Relaxed structures from a DFT study of an adlayer of atomic F on N/Ti-terminated TiN(100)

They can include metastable forms and reference structures, such as a clean host or a free molecule. Learned potentials proposed many of the starting structures, and made any amorphous part.

A slab (FN48Ti48), relaxed in rev-vdW-DF2 with the first 48 atoms held:
97
Lattice="10.7848 0 0 -4.148 9.9552 0 0 0 22.5" pbc="T T F"
N 0.01 0 6
Ti 2.084 0.415 6
N 4.158 0.83 6
Ti 6.232 1.244 6
N 8.306 1.659 6
Ti -0.405 2.074 6
N 1.669 2.489 6
Ti 3.743 2.904 6
N 5.817 3.318 6
Ti 7.891 3.733 6
N -0.82 4.148 6
Ti 1.254 4.563 6
N 3.328 4.978 6
Ti 5.402 5.392 6
N 7.476 5.807 6
Ti -1.234 6.222 6
N 0.84 6.637 6
Ti 2.914 7.052 6
N 4.988 7.466 6
Ti 7.062 7.881 6
N -1.649 8.296 6
Ti 0.425 8.711 6
N 2.499 9.126 6
Ti 4.573 9.54 6
Ti 0.01 0 8.115
N 2.084 0.415 8.115
Ti 4.158 0.83 8.115
N 6.232 1.244 8.115
Ti 8.306 1.659 8.115
N -0.405 2.074 8.115
Ti 1.669 2.489 8.115
N 3.743 2.904 8.115
Ti 5.817 3.318 8.115
N 7.891 3.733 8.115
Ti -0.82 4.148 8.115
N 1.254 4.563 8.115
Ti 3.328 4.978 8.115
N 5.402 5.392 8.115
Ti 7.476 5.807 8.115
N -1.234 6.222 8.115
Ti 0.84 6.637 8.115
N 2.914 7.052 8.115
Ti 4.988 7.466 8.115
N 7.062 7.881 8.115
Ti -1.649 8.296 8.115
N 0.425 8.711 8.115
Ti 2.499 9.126 8.115
N 4.573 9.54 8.115
N 0.011 0 10.242
Ti 2.082 0.406 10.222
N 4.159 0.824 10.245
Ti 6.234 1.251 10.225
N 8.306 1.66 10.245
Ti -0.407 2.068 10.225
N 1.668 2.495 10.245
Ti 3.746 2.913 10.222
N 5.816 3.319 10.242
Ti 7.886 3.73 10.225
N -0.82 4.148 10.245
Ti 1.252 4.597 10.22
N 3.326 4.98 10.244
Ti 5.395 5.387 10.222
N 7.482 5.809 10.245
Ti -1.203 6.233 10.22
Ti 2.881 7.041 10.22
N 4.982 7.465 10.245
Ti 7.069 7.887 10.222
N -1.647 8.295 10.244
Ti 0.427 8.678 10.22
N 2.499 9.126 10.245
Ti 4.578 9.545 10.225
N 0.84 6.637 10.279
Ti 0.012 0 12.237
Ti 4.158 0.838 12.231
Ti 8.306 1.66 12.239
Ti 1.669 2.482 12.231
Ti 5.816 3.32 12.237
Ti -0.817 4.152 12.236
Ti 3.325 4.98 12.238
Ti 7.469 5.805 12.231
Ti 4.994 7.47 12.231
Ti -1.646 8.295 12.238
Ti 2.497 9.123 12.236
N 2.086 0.417 12.384
N 6.231 1.244 12.385
N -0.404 2.075 12.385
N 3.742 2.902 12.383
N 7.892 3.735 12.385
N 1.256 4.55 12.354
N 5.403 5.395 12.383
N -1.247 6.218 12.353
N 2.927 7.056 12.353
N 7.06 7.88 12.384
N 0.424 8.725 12.353
N 4.572 9.54 12.385
Ti 0.84 6.636 12.535
F 0.84 6.636 14.368

A slab (F4N48Ti48), relaxed in rev-vdW-DF2 with the first 48 atoms held:
100
Lattice="10.7848 0 0 -4.148 9.9552 0 0 0 22.5" pbc="T T F"
N 0.01 0 6
Ti 2.084 0.415 6
N 4.158 0.83 6
Ti 6.232 1.244 6
N 8.306 1.659 6
Ti -0.405 2.074 6
N 1.669 2.489 6
Ti 3.743 2.904 6
N 5.817 3.318 6
Ti 7.891 3.733 6
N -0.82 4.148 6
Ti 1.254 4.563 6
N 3.328 4.978 6
Ti 5.402 5.392 6
N 7.476 5.807 6
Ti -1.234 6.222 6
N 0.84 6.637 6
Ti 2.914 7.052 6
N 4.988 7.466 6
Ti 7.062 7.881 6
N -1.649 8.296 6
Ti 0.425 8.711 6
N 2.499 9.126 6
Ti 4.573 9.54 6
Ti 0.01 0 8.115
N 2.084 0.415 8.115
Ti 4.158 0.83 8.115
N 6.232 1.244 8.115
Ti 8.306 1.659 8.115
N -0.405 2.074 8.115
Ti 1.669 2.489 8.115
N 3.743 2.904 8.115
Ti 5.817 3.318 8.115
N 7.891 3.733 8.115
Ti -0.82 4.148 8.115
N 1.254 4.563 8.115
Ti 3.328 4.978 8.115
N 5.402 5.392 8.115
Ti 7.476 5.807 8.115
N -1.234 6.222 8.115
Ti 0.84 6.637 8.115
N 2.914 7.052 8.115
Ti 4.988 7.466 8.115
N 7.062 7.881 8.115
Ti -1.649 8.296 8.115
N 0.425 8.711 8.115
Ti 2.499 9.126 8.115
N 4.573 9.54 8.115
Ti 2.113 0.418 10.216
Ti 6.232 1.244 10.226
Ti -0.434 2.071 10.216
N 1.664 2.492 10.246
Ti 3.751 2.875 10.216
N 5.818 3.318 10.245
Ti 7.891 3.733 10.226
N -0.82 4.149 10.245
Ti 1.246 4.591 10.216
N 3.334 4.974 10.247
Ti 5.431 5.396 10.216
Ti -1.234 6.222 10.225
Ti 2.884 7.049 10.216
N 4.982 7.47 10.246
Ti 7.07 7.853 10.216
N -1.648 8.296 10.245
Ti 0.425 8.711 10.225
N 2.498 9.126 10.245
Ti 4.564 9.569 10.216
N -4.133 9.952 10.246
N 4.164 0.825 10.272
N 8.3 1.663 10.272
N 7.483 5.803 10.272
N 0.833 6.641 10.272
Ti -0.001 0.007 12.224
Ti 1.68 2.481 12.224
Ti 5.816 3.319 12.235
Ti -0.819 4.148 12.235
Ti 3.317 4.985 12.224
Ti 4.999 7.459 12.224
Ti -1.65 8.296 12.235
Ti 2.499 9.125 12.235
N 2.075 0.415 12.341
N 6.231 1.244 12.323
N -0.396 2.074 12.341
N 3.74 2.912 12.341
N 7.891 3.733 12.323
N 1.258 4.554 12.341
N 5.393 5.392 12.341
N -1.234 6.222 12.323
N 2.923 7.052 12.341
N 7.058 7.89 12.341
N 0.425 8.711 12.323
N 4.576 9.532 12.341
Ti 4.153 0.832 12.555
Ti 8.312 1.656 12.554
Ti 7.471 5.811 12.553
Ti 0.844 6.633 12.554
F 4.149 0.836 14.357
F 8.313 1.653 14.356
F 7.467 5.812 14.355
F 0.849 6.631 14.356

A slab (F4N48Ti48), relaxed in rev-vdW-DF2 with the first 48 atoms held:
100
Lattice="10.7848 0 0 -4.148 9.9552 0 0 0 22.5" pbc="T T F"
N 0.01 0 6
Ti 2.084 0.415 6
N 4.158 0.83 6
Ti 6.232 1.244 6
N 8.306 1.659 6
Ti -0.405 2.074 6
N 1.669 2.489 6
Ti 3.743 2.904 6
N 5.817 3.318 6
Ti 7.891 3.733 6
N -0.82 4.148 6
Ti 1.254 4.563 6
N 3.328 4.978 6
Ti 5.402 5.392 6
N 7.476 5.807 6
Ti -1.234 6.222 6
N 0.84 6.637 6
Ti 2.914 7.052 6
N 4.988 7.466 6
Ti 7.062 7.881 6
N -1.649 8.296 6
Ti 0.425 8.711 6
N 2.499 9.126 6
Ti 4.573 9.54 6
Ti 0.01 0 8.115
N 2.084 0.415 8.115
Ti 4.158 0.83 8.115
N 6.232 1.244 8.115
Ti 8.306 1.659 8.115
N -0.405 2.074 8.115
Ti 1.669 2.489 8.115
N 3.743 2.904 8.115
Ti 5.817 3.318 8.115
N 7.891 3.733 8.115
Ti -0.82 4.148 8.115
N 1.254 4.563 8.115
Ti 3.328 4.978 8.115
N 5.402 5.392 8.115
Ti 7.476 5.807 8.115
N -1.234 6.222 8.115
Ti 0.84 6.637 8.115
N 2.914 7.052 8.115
Ti 4.988 7.466 8.115
N 7.062 7.881 8.115
Ti -1.649 8.296 8.115
N 0.425 8.711 8.115
Ti 2.499 9.126 8.115
N 4.573 9.54 8.115
Ti 2.084 0.406 10.22
Ti 6.199 1.273 10.217
N 8.299 1.658 10.247
Ti -0.4 2.033 10.215
N 1.675 2.494 10.25
Ti 3.782 2.884 10.218
Ti 7.858 3.715 10.213
N -0.822 4.142 10.246
Ti 1.259 4.598 10.215
N 3.33 4.971 10.247
Ti 5.398 5.355 10.214
N 7.481 5.814 10.247
Ti -1.193 6.237 10.215
Ti 2.874 7.04 10.214
N 4.983 7.462 10.245
Ti 7.06 7.925 10.215
N -1.65 8.294 10.244
Ti 0.417 8.708 10.22
N 2.502 9.133 10.25
Ti 4.603 9.558 10.215
N 0.016 0.002 10.272
N 4.155 0.825 10.271
N 5.816 3.317 10.276
N 0.839 6.643 10.271
Ti 8.314 1.663 12.233
Ti 1.663 2.475 12.225
Ti -0.812 4.16 12.221
Ti 3.328 4.987 12.233
Ti 7.469 5.796 12.22
Ti 4.997 7.478 12.221
Ti -1.65 8.295 12.235
Ti 2.489 9.114 12.225
N 2.08 0.417 12.315
N 6.239 1.236 12.332
N -0.406 2.087 12.343
N 3.733 2.907 12.332
N 7.908 3.739 12.335
N 1.255 4.552 12.339
N 5.401 5.411 12.335
N -1.247 6.217 12.342
N 2.926 7.055 12.343
N 7.062 7.868 12.342
N 0.429 8.709 12.315
N 4.562 9.537 12.339
Ti 0.004 -0.001 12.548
Ti 5.819 3.323 12.541
Ti 0.84 6.632 12.548
Ti 4.162 0.835 12.555
F 4.12 0.772 14.347
F 5.858 3.38 14.343
F 0.839 6.631 14.354
F -4.144 9.953 14.354

A slab (F4N48Ti48), relaxed in rev-vdW-DF2 with the first 48 atoms held:
100
Lattice="10.7848 0 0 -4.148 9.9552 0 0 0 22.5" pbc="T T F"
N 0.01 0 6
Ti 2.084 0.415 6
N 4.158 0.83 6
Ti 6.232 1.244 6
N 8.306 1.659 6
Ti -0.405 2.074 6
N 1.669 2.489 6
Ti 3.743 2.904 6
N 5.817 3.318 6
Ti 7.891 3.733 6
N -0.82 4.148 6
Ti 1.254 4.563 6
N 3.328 4.978 6
Ti 5.402 5.392 6
N 7.476 5.807 6
Ti -1.234 6.222 6
N 0.84 6.637 6
Ti 2.914 7.052 6
N 4.988 7.466 6
Ti 7.062 7.881 6
N -1.649 8.296 6
Ti 0.425 8.711 6
N 2.499 9.126 6
Ti 4.573 9.54 6
Ti 0.01 0 8.115
N 2.084 0.415 8.115
Ti 4.158 0.83 8.115
N 6.232 1.244 8.115
Ti 8.306 1.659 8.115
N -0.405 2.074 8.115
Ti 1.669 2.489 8.115
N 3.743 2.904 8.115
Ti 5.817 3.318 8.115
N 7.891 3.733 8.115
Ti -0.82 4.148 8.115
N 1.254 4.563 8.115
Ti 3.328 4.978 8.115
N 5.402 5.392 8.115
Ti 7.476 5.807 8.115
N -1.234 6.222 8.115
Ti 0.84 6.637 8.115
N 2.914 7.052 8.115
Ti 4.988 7.466 8.115
N 7.062 7.881 8.115
Ti -1.649 8.296 8.115
N 0.425 8.711 8.115
Ti 2.499 9.126 8.115
N 4.573 9.54 8.115
Ti 2.046 0.396 10.213
Ti 6.27 1.263 10.213
Ti -0.432 2.033 10.22
Ti 3.746 2.946 10.213
N 5.817 3.318 10.239
Ti 7.888 3.691 10.213
N -0.813 4.144 10.25
Ti 1.282 4.604 10.22
Ti 5.365 5.373 10.213
Ti -1.196 6.241 10.212
Ti 2.886 7.01 10.22
Ti 7.065 7.923 10.213
N -1.649 8.296 10.239
Ti 0.422 8.668 10.213
N 2.506 9.121 10.25
Ti 4.6 9.582 10.22
N 0.008 0.001 10.277
N 4.158 0.83 10.251
N 8.308 1.658 10.277
N 1.663 2.493 10.25
N 3.327 4.979 10.277
N 7.476 5.807 10.251
N 0.842 6.636 10.277
N 4.981 7.471 10.25
Ti 4.159 0.83 12.212
Ti 1.676 2.485 12.226
Ti 5.817 3.318 12.23
Ti -0.826 4.153 12.227
Ti 7.477 5.807 12.212
Ti 4.995 7.462 12.226
Ti -1.649 8.296 12.23
Ti 2.492 9.13 12.227
N 2.102 0.423 12.335
N 6.215 1.237 12.335
N -0.396 2.086 12.336
N 3.743 2.885 12.335
N 7.891 3.752 12.335
N 1.246 4.55 12.336
N 5.42 5.4 12.335
N -1.252 6.215 12.335
N 2.922 7.064 12.336
N 7.062 7.862 12.335
N 0.425 8.73 12.335
N 4.564 9.527 12.336
Ti 8.304 1.66 12.545
Ti 3.33 4.976 12.545
Ti 0.837 6.638 12.545
Ti -4.137 9.953 12.545
F 8.241 1.702 14.345
F 3.392 4.934 14.345
F 0.774 6.679 14.345
F -4.075 9.912 14.345

A slab (F4N48Ti48), relaxed in rev-vdW-DF2 with the first 48 atoms held:
100
Lattice="10.7848 0 0 -4.148 9.9552 0 0 0 22.5" pbc="T T F"
N 0.01 0 6
Ti 2.084 0.415 6
N 4.158 0.83 6
Ti 6.232 1.244 6
N 8.306 1.659 6
Ti -0.405 2.074 6
N 1.669 2.489 6
Ti 3.743 2.904 6
N 5.817 3.318 6
Ti 7.891 3.733 6
N -0.82 4.148 6
Ti 1.254 4.563 6
N 3.328 4.978 6
Ti 5.402 5.392 6
N 7.476 5.807 6
Ti -1.234 6.222 6
N 0.84 6.637 6
Ti 2.914 7.052 6
N 4.988 7.466 6
Ti 7.062 7.881 6
N -1.649 8.296 6
Ti 0.425 8.711 6
N 2.499 9.126 6
Ti 4.573 9.54 6
Ti 0.01 0 8.115
N 2.084 0.415 8.115
Ti 4.158 0.83 8.115
N 6.232 1.244 8.115
Ti 8.306 1.659 8.115
N -0.405 2.074 8.115
Ti 1.669 2.489 8.115
N 3.743 2.904 8.115
Ti 5.817 3.318 8.115
N 7.891 3.733 8.115
Ti -0.82 4.148 8.115
N 1.254 4.563 8.115
Ti 3.328 4.978 8.115
N 5.402 5.392 8.115
Ti 7.476 5.807 8.115
N -1.234 6.222 8.115
Ti 0.84 6.637 8.115
N 2.914 7.052 8.115
Ti 4.988 7.466 8.115
N 7.062 7.881 8.115
Ti -1.649 8.296 8.115
N 0.425 8.711 8.115
Ti 2.499 9.126 8.115
N 4.573 9.54 8.115
N 0.016 0.002 10.246
Ti 2.118 0.45 10.216
Ti 6.188 1.226 10.21
N 8.307 1.654 10.249
Ti -0.361 2.089 10.213
Ti 3.712 2.866 10.216
N 5.809 3.322 10.248
Ti 7.898 3.748 10.22
N -0.818 4.147 10.241
Ti 1.248 4.562 10.224
N 3.328 4.973 10.248
Ti 5.394 5.433 10.217
N 7.481 5.811 10.244
Ti -1.204 6.219 10.215
Ti 2.908 7.06 10.221
Ti 7.032 7.867 10.219
N -1.654 8.299 10.25
Ti 0.434 8.714 10.22
N 2.499 9.127 10.243
Ti 4.572 9.499 10.215
N 4.158 0.825 10.274
N 1.67 2.493 10.275
N 0.844 6.637 10.267
N 4.981 7.465 10.273
Ti 8.305 1.669 12.217
Ti 5.825 3.313 12.223
Ti -0.821 4.149 12.232
Ti 3.327 4.986 12.23
Ti 7.467 5.805 12.231
Ti -1.64 8.292 12.225
Ti 2.501 9.123 12.233
Ti -4.147 9.953 12.227
N 2.077 0.406 12.332
N 6.249 1.251 12.331
N -0.422 2.068 12.334
N 3.751 2.912 12.332
N 1.254 4.571 12.315
N 5.404 5.38 12.344
N -1.242 6.224 12.342
N 2.912 7.048 12.322
N 7.073 7.885 12.342
N 0.424 8.702 12.313
N 4.573 9.554 12.344
N 7.889 3.73 12.374
Ti 4.162 0.834 12.547
Ti 1.668 2.483 12.547
Ti 4.994 7.468 12.549
Ti 0.833 6.634 12.563
F 4.226 0.791 14.344
F 1.603 2.528 14.344
F 0.833 6.635 14.36
F 4.995 7.466 14.355

A slab (F6N48Ti48), relaxed in rev-vdW-DF2 with the first 48 atoms held:
102
Lattice="10.7848 0 0 -4.148 9.9552 0 0 0 22.5" pbc="T T F"
N 0.01 0 6
Ti 2.084 0.415 6
N 4.158 0.83 6
Ti 6.232 1.244 6
N 8.306 1.659 6
Ti -0.405 2.074 6
N 1.669 2.489 6
Ti 3.743 2.904 6
N 5.817 3.318 6
Ti 7.891 3.733 6
N -0.82 4.148 6
Ti 1.254 4.563 6
N 3.328 4.978 6
Ti 5.402 5.392 6
N 7.476 5.807 6
Ti -1.234 6.222 6
N 0.84 6.637 6
Ti 2.914 7.052 6
N 4.988 7.466 6
Ti 7.062 7.881 6
N -1.649 8.296 6
Ti 0.425 8.711 6
N 2.499 9.126 6
Ti 4.573 9.54 6
Ti 0.01 0 8.115
N 2.084 0.415 8.115
Ti 4.158 0.83 8.115
N 6.232 1.244 8.115
Ti 8.306 1.659 8.115
N -0.405 2.074 8.115
Ti 1.669 2.489 8.115
N 3.743 2.904 8.115
Ti 5.817 3.318 8.115
N 7.891 3.733 8.115
Ti -0.82 4.148 8.115
N 1.254 4.563 8.115
Ti 3.328 4.978 8.115
N 5.402 5.392 8.115
Ti 7.476 5.807 8.115
N -1.234 6.222 8.115
Ti 0.84 6.637 8.115
N 2.914 7.052 8.115
Ti 4.988 7.466 8.115
N 7.062 7.881 8.115
Ti -1.649 8.296 8.115
N 0.425 8.711 8.115
Ti 2.499 9.126 8.115
N 4.573 9.54 8.115
Ti 2.083 0.407 10.215
Ti 6.233 1.252 10.215
Ti -0.432 2.033 10.213
Ti 3.75 2.908 10.215
N 5.817 3.318 10.243
Ti 7.884 3.729 10.215
Ti 1.282 4.604 10.213
Ti 5.401 5.384 10.215
Ti -1.233 6.23 10.215
Ti 2.886 7.011 10.213
Ti 7.069 7.886 10.215
N -1.649 8.296 10.243
Ti 0.418 8.707 10.215
Ti 4.6 9.581 10.213
N 4.158 0.83 10.258
N 8.301 1.663 10.269
N 1.663 2.493 10.251
N -0.813 4.144 10.251
N 3.333 4.974 10.269
N 7.476 5.807 10.258
N 0.835 6.64 10.269
N 4.981 7.471 10.251
N 2.505 9.121 10.251
N -4.133 9.952 10.269
Ti 1.677 2.483 12.222
Ti 5.817 3.318 12.228
Ti -0.828 4.154 12.222
Ti 4.996 7.461 12.222
Ti -1.649 8.296 12.228
Ti 2.49 9.131 12.222
N 2.091 0.419 12.309
N 6.225 1.24 12.309
N -0.399 2.082 12.323
N 3.742 2.896 12.309
N 7.893 3.741 12.309
N 1.249 4.554 12.323
N 5.409 5.397 12.309
N -1.241 6.218 12.309
N 2.919 7.06 12.323
N 7.06 7.873 12.309
N 0.426 8.719 12.309
N 4.567 9.532 12.324
Ti 0.008 0.001 12.553
Ti 4.158 0.83 12.568
Ti 8.308 1.658 12.553
Ti 3.327 4.979 12.553
Ti 7.476 5.807 12.568
Ti 0.841 6.636 12.553
F 8.251 1.696 14.337
F 3.384 4.941 14.337
F 0.783 6.674 14.337
F -4.083 9.918 14.337
F 4.158 0.83 14.352
F 7.476 5.807 14.352

A slab (F6N48Ti48), relaxed in rev-vdW-DF2 with the first 48 atoms held:
102
Lattice="10.7848 0 0 -4.148 9.9552 0 0 0 22.5" pbc="T T F"
N 0.01 0 6
Ti 2.084 0.415 6
N 4.158 0.83 6
Ti 6.232 1.244 6
N 8.306 1.659 6
Ti -0.405 2.074 6
N 1.669 2.489 6
Ti 3.743 2.904 6
N 5.817 3.318 6
Ti 7.891 3.733 6
N -0.82 4.148 6
Ti 1.254 4.563 6
N 3.328 4.978 6
Ti 5.402 5.392 6
N 7.476 5.807 6
Ti -1.234 6.222 6
N 0.84 6.637 6
Ti 2.914 7.052 6
N 4.988 7.466 6
Ti 7.062 7.881 6
N -1.649 8.296 6
Ti 0.425 8.711 6
N 2.499 9.126 6
Ti 4.573 9.54 6
Ti 0.01 0 8.115
N 2.084 0.415 8.115
Ti 4.158 0.83 8.115
N 6.232 1.244 8.115
Ti 8.306 1.659 8.115
N -0.405 2.074 8.115
Ti 1.669 2.489 8.115
N 3.743 2.904 8.115
Ti 5.817 3.318 8.115
N 7.891 3.733 8.115
Ti -0.82 4.148 8.115
N 1.254 4.563 8.115
Ti 3.328 4.978 8.115
N 5.402 5.392 8.115
Ti 7.476 5.807 8.115
N -1.234 6.222 8.115
Ti 0.84 6.637 8.115
N 2.914 7.052 8.115
Ti 4.988 7.466 8.115
N 7.062 7.881 8.115
Ti -1.649 8.296 8.115
N 0.425 8.711 8.115
Ti 2.499 9.126 8.115
N 4.573 9.54 8.115
Ti 2.122 0.39 10.212
Ti 6.232 1.244 10.211
Ti -0.442 2.099 10.212
Ti 3.743 2.904 10.211
Ti 7.929 3.708 10.212
Ti 1.254 4.563 10.211
Ti 5.365 5.418 10.212
Ti -1.234 6.222 10.211
Ti 2.951 7.027 10.212
Ti 7.062 7.881 10.211
Ti 0.387 8.736 10.212
Ti 4.573 9.54 10.211
N 0.016 0.009 10.251
N 4.161 0.834 10.267
N 8.303 1.655 10.267
N 1.663 2.48 10.251
N 5.823 3.327 10.251
N -0.817 4.152 10.267
N 3.326 4.973 10.267
N 7.471 5.799 10.251
N 0.845 6.645 10.251
N 4.99 7.471 10.267
N -1.652 8.292 10.267
N 2.493 9.117 10.251
Ti 1.675 2.498 12.223
Ti 5.811 3.308 12.223
Ti 7.483 5.817 12.223
Ti 0.833 6.627 12.223
Ti 2.505 9.135 12.223
Ti -4.145 9.945 12.223
N 2.075 0.42 12.322
N 6.231 1.244 12.304
N -0.396 2.068 12.322
N 3.743 2.904 12.304
N 7.883 3.739 12.322
N 1.254 4.563 12.304
N 5.411 5.387 12.322
N -1.234 6.222 12.304
N 2.905 7.057 12.322
N 7.061 7.881 12.304
N 0.433 8.705 12.322
N 4.573 9.541 12.304
Ti 4.157 0.828 12.554
Ti 8.307 1.66 12.553
Ti -0.821 4.147 12.554
Ti 3.329 4.979 12.554
Ti 4.987 7.465 12.553
Ti -1.648 8.297 12.553
F 4.192 0.881 14.337
F 8.272 1.607 14.337
F -0.786 4.199 14.337
F 3.294 4.927 14.338
F 5.022 7.519 14.337
F -1.685 8.244 14.337

A slab (F6N48Ti48), relaxed in rev-vdW-DF2 with the first 48 atoms held:
102
Lattice="10.7848 0 0 -4.148 9.9552 0 0 0 22.5" pbc="T T F"
N 0.01 0 6
Ti 2.084 0.415 6
N 4.158 0.83 6
Ti 6.232 1.244 6
N 8.306 1.659 6
Ti -0.405 2.074 6
N 1.669 2.489 6
Ti 3.743 2.904 6
N 5.817 3.318 6
Ti 7.891 3.733 6
N -0.82 4.148 6
Ti 1.254 4.563 6
N 3.328 4.978 6
Ti 5.402 5.392 6
N 7.476 5.807 6
Ti -1.234 6.222 6
N 0.84 6.637 6
Ti 2.914 7.052 6
N 4.988 7.466 6
Ti 7.062 7.881 6
N -1.649 8.296 6
Ti 0.425 8.711 6
N 2.499 9.126 6
Ti 4.573 9.54 6
Ti 0.01 0 8.115
N 2.084 0.415 8.115
Ti 4.158 0.83 8.115
N 6.232 1.244 8.115
Ti 8.306 1.659 8.115
N -0.405 2.074 8.115
Ti 1.669 2.489 8.115
N 3.743 2.904 8.115
Ti 5.817 3.318 8.115
N 7.891 3.733 8.115
Ti -0.82 4.148 8.115
N 1.254 4.563 8.115
Ti 3.328 4.978 8.115
N 5.402 5.392 8.115
Ti 7.476 5.807 8.115
N -1.234 6.222 8.115
Ti 0.84 6.637 8.115
N 2.914 7.052 8.115
Ti 4.988 7.466 8.115
N 7.062 7.881 8.115
Ti -1.649 8.296 8.115
N 0.425 8.711 8.115
Ti 2.499 9.126 8.115
N 4.573 9.54 8.115
N 0.004 0.003 10.248
Ti 2.088 0.417 10.216
Ti 6.226 1.25 10.216
N 8.311 1.661 10.245
Ti -0.38 2.113 10.21
Ti 3.733 2.93 10.221
Ti 7.891 3.733 10.218
Ti 1.265 4.535 10.221
Ti 5.378 5.354 10.21
N 7.471 5.805 10.245
Ti -1.229 6.216 10.216
Ti 2.909 7.049 10.216
N 4.994 7.463 10.249
Ti 7.1 7.884 10.211
Ti 0.425 8.71 10.213
Ti 4.534 9.539 10.211
N 4.157 0.836 10.25
N 1.675 2.486 10.271
N 5.816 3.315 10.266
N -0.818 4.151 10.266
N 3.323 4.98 10.271
N 0.84 6.63 10.251
N -1.644 8.296 10.262
N 2.494 9.126 10.262
Ti 4.16 0.82 12.229
Ti 8.3 1.655 12.224
Ti 7.482 5.81 12.225
Ti 0.837 6.646 12.229
Ti 4.979 7.474 12.221
Ti -4.129 9.948 12.221
N 2.084 0.403 12.304
N 6.234 1.239 12.309
N -0.413 2.067 12.319
N 3.75 2.901 12.312
N 7.891 3.733 12.303
N 1.247 4.565 12.312
N 5.411 5.401 12.319
N -1.237 6.227 12.31
N 2.913 7.064 12.304
N 7.053 7.881 12.337
N 0.424 8.711 12.318
N 4.582 9.541 12.336
Ti 1.667 2.486 12.554
Ti 5.818 3.323 12.56
Ti -0.821 4.144 12.56
Ti 3.33 4.981 12.555
Ti -1.654 8.294 12.565
Ti 2.504 9.127 12.564
F 1.687 2.397 14.331
F 5.874 3.287 14.341
F -0.876 4.18 14.341
F 3.31 5.069 14.332
F -1.652 8.295 14.352
F 2.502 9.125 14.352

A slab (F6N48Ti48), relaxed in rev-vdW-DF2 with the first 48 atoms held:
102
Lattice="10.7848 0 0 -4.148 9.9552 0 0 0 22.5" pbc="T T F"
N 0.01 0 6
Ti 2.084 0.415 6
N 4.158 0.83 6
Ti 6.232 1.244 6
N 8.306 1.659 6
Ti -0.405 2.074 6
N 1.669 2.489 6
Ti 3.743 2.904 6
N 5.817 3.318 6
Ti 7.891 3.733 6
N -0.82 4.148 6
Ti 1.254 4.563 6
N 3.328 4.978 6
Ti 5.402 5.392 6
N 7.476 5.807 6
Ti -1.234 6.222 6
N 0.84 6.637 6
Ti 2.914 7.052 6
N 4.988 7.466 6
Ti 7.062 7.881 6
N -1.649 8.296 6
Ti 0.425 8.711 6
N 2.499 9.126 6
Ti 4.573 9.54 6
Ti 0.01 0 8.115
N 2.084 0.415 8.115
Ti 4.158 0.83 8.115
N 6.232 1.244 8.115
Ti 8.306 1.659 8.115
N -0.405 2.074 8.115
Ti 1.669 2.489 8.115
N 3.743 2.904 8.115
Ti 5.817 3.318 8.115
N 7.891 3.733 8.115
Ti -0.82 4.148 8.115
N 1.254 4.563 8.115
Ti 3.328 4.978 8.115
N 5.402 5.392 8.115
Ti 7.476 5.807 8.115
N -1.234 6.222 8.115
Ti 0.84 6.637 8.115
N 2.914 7.052 8.115
Ti 4.988 7.466 8.115
N 7.062 7.881 8.115
Ti -1.649 8.296 8.115
N 0.425 8.711 8.115
Ti 2.499 9.126 8.115
N 4.573 9.54 8.115
Ti 2.096 0.41 10.213
N 4.157 0.835 10.245
Ti 6.23 1.2 10.208
N 8.312 1.655 10.247
Ti -0.374 2.116 10.212
Ti 3.693 2.921 10.208
Ti 7.931 3.752 10.208
Ti 1.254 4.535 10.223
Ti 5.366 5.432 10.208
N 7.471 5.806 10.244
Ti -1.237 6.221 10.214
Ti 2.939 7.063 10.223
Ti 7.071 7.872 10.213
Ti 0.425 8.714 10.214
Ti 4.546 9.496 10.212
N 0.004 0.004 10.251
N 1.668 2.485 10.274
N 5.814 3.32 10.255
N -0.813 4.153 10.27
N 3.322 4.982 10.269
N 0.846 6.632 10.257
N 4.991 7.469 10.274
N -1.648 8.295 10.258
N 2.496 9.118 10.27
Ti 4.16 0.82 12.224
Ti 8.297 1.665 12.218
Ti 5.813 3.321 12.21
Ti 7.486 5.809 12.224
Ti 0.83 6.643 12.229
Ti -4.13 9.95 12.221
N 2.084 0.401 12.303
N 6.231 1.26 12.327
N -0.416 2.064 12.321
N 3.759 2.898 12.312
N 7.876 3.728 12.327
N 1.249 4.566 12.314
N 5.414 5.38 12.312
N -1.234 6.229 12.31
N 2.909 7.055 12.314
N 7.074 7.886 12.303
N 0.418 8.708 12.31
N 4.577 9.555 12.321
Ti 1.668 2.484 12.547
Ti 4.991 7.469 12.547
Ti -0.825 4.141 12.556
Ti 3.332 4.975 12.554
Ti -1.65 8.296 12.571
Ti 2.503 9.133 12.556
F 1.689 2.391 14.327
F -0.879 4.18 14.341
F 3.337 4.971 14.332
F 5.086 7.485 14.326
F 2.446 9.167 14.341
F -1.649 8.296 14.354
